Relaxed surfaces of PdNiB2N2Sr2 (P-4m2)

Miller indices refer to the conventional cell with roughly a = 3.8 Å, c = 7.8 Å. A slab's termination, or an adsorbate's site, needn't be the most stable one. Unless it was free, the lattice is the bulk crystal's, which may come from another functional.

A (001) slab (4 B, 4 N, 2 Ni, 2 Pd and 4 Sr atoms), relaxed in r2SCAN:
16
Lattice="3.7852 0 0 0 3.7852 0 0 0 28.3944" pbc="T T F"
Sr 0 1.893 7.683
N 1.893 0 7.765
B 1.893 0 9.131
Pd 0 0 10.296
Ni 1.893 1.893 10.295
B 0 1.893 11.483
Sr 1.893 0 12.895
N 0 1.893 12.852
N 1.893 0 15.543
Sr 0 1.893 15.499
B 1.893 0 16.912
Pd 0 0 18.099
Ni 1.893 1.893 18.099
B 0 1.893 19.263
N 0 1.893 20.63
Sr 1.893 0 20.711

A (001) slab with Pd2Sr2 beyond the crystal's formula (8 B, 8 N, 4 Ni, 6 Pd and 10 Sr atoms), relaxed in r2SCAN:
36
Lattice="5.3531 0 0 0 5.3531 0 0 0 36.1899" pbc="T T F"
Sr 5.006 2.39 9.027
Pd 2.389 2.822 10.331
Pd 0.083 5.126 10.331
Ni 2.714 0.1 10.351
B 1.508 1.159 11.518
B 3.774 4.247 11.518
N 1.279 1.326 12.856
Sr 4.003 1.388 12.853
Sr 1.249 3.987 12.914
N 3.941 4.018 12.856
Sr 1.289 1.332 15.485
N 3.963 1.345 15.547
Sr 3.95 4.024 15.483
N 1.276 4.011 15.562
B 3.964 1.344 16.915
B 1.278 4.011 16.931
Ni 2.621 0 18.095
Pd 5.292 0 18.095
Pd 2.625 2.677 18.095
Ni 5.298 2.677 18.095
B 1.278 1.342 19.259
B 3.964 4.009 19.275
N 1.276 1.342 20.628
N 3.963 4.008 20.643
Sr 3.95 1.329 20.706
Sr 1.289 4.021 20.705
N 3.941 1.335 23.334
Sr 1.249 1.366 23.276
N 1.279 4.027 23.334
Sr 4.003 3.965 23.336
B 3.774 1.106 24.672
B 1.508 4.194 24.672
Ni 2.714 5.253 25.839
Pd 0.083 0.227 25.859
Pd 2.389 2.531 25.859
Sr 5.006 2.963 27.163
